Relaxed structures from a DFT study of these cases:
- bulk tetragonal (P4mm) PbTiO3; stress-free
- bulk CsCl-type CoAl; stress-free
- a shorted capacitor of tetragonal (P4mm) PbTiO3 (001) between Co-ended CoAl(001) electrodes; 17 cation planes thick, ending in PbO, CsCl-type CoAl strained to fit the film, abrupt single-domain model

They can include metastable forms, forms that only their symmetry keeps from distorting, and reference structures, such as a clean host or a free molecule. Many lattices were held, and may come from another functional. Learned potentials proposed many of the starting structures, and made any amorphous part.

A periodic stack of film and electrode (6 Al, 8 Co, 25 O, 9 Pb and 8 Ti atoms), relaxed in r2SCAN+rVV10 with its third lattice vector free:
56
Lattice="3.8785 0 0 0 3.8785 0 0 0 45.83" pbc="T T T"
Pb 0 0 0.078
O 1.939 0 1.633
O 0 1.939 1.633
Ti 1.939 1.939 1.894
O 1.939 1.939 3.691
Pb 0 0 4.118
O 1.939 0 5.748
O 0 1.939 5.748
Ti 1.939 1.939 6.051
O 1.939 1.939 7.838
Pb 0 0 8.247
O 1.939 0 9.882
O 0 1.939 9.882
Ti 1.939 1.939 10.188
O 1.939 1.939 11.974
Pb 0 0 12.383
O 1.939 0 14.018
O 0 1.939 14.018
Ti 1.939 1.939 14.325
O 1.939 1.939 16.111
Pb 0 0 16.52
O 1.939 0 18.155
O 0 1.939 18.155
Ti 1.939 1.939 18.462
O 1.939 1.939 20.248
Pb 0 0 20.657
O 1.939 0 22.293
O 0 1.939 22.293
Ti 1.939 1.939 22.6
O 1.939 1.939 24.385
Pb 0 0 24.792
O 1.939 0 26.428
O 0 1.939 26.428
Ti 1.939 1.939 26.734
O 1.939 1.939 28.521
Pb 0 0 28.903
O 1.939 0 30.543
O 0 1.939 30.543
Ti 1.939 1.939 30.878
O 1.939 1.939 32.706
Pb 0 0 32.786
Co 1.939 1.939 34.827
Co 0 0 35.154
Al 1.939 0 36.364
Al 0 1.939 36.364
Co 1.939 1.939 37.825
Co 0 0 37.861
Al 1.939 0 39.266
Al 0 1.939 39.266
Co 0 0 40.701
Co 1.939 1.939 40.694
Al 1.939 0 42.154
Al 0 1.939 42.154
Co 0 0 43.435
Co 1.939 1.939 43.653
O 1.939 1.939 45.451
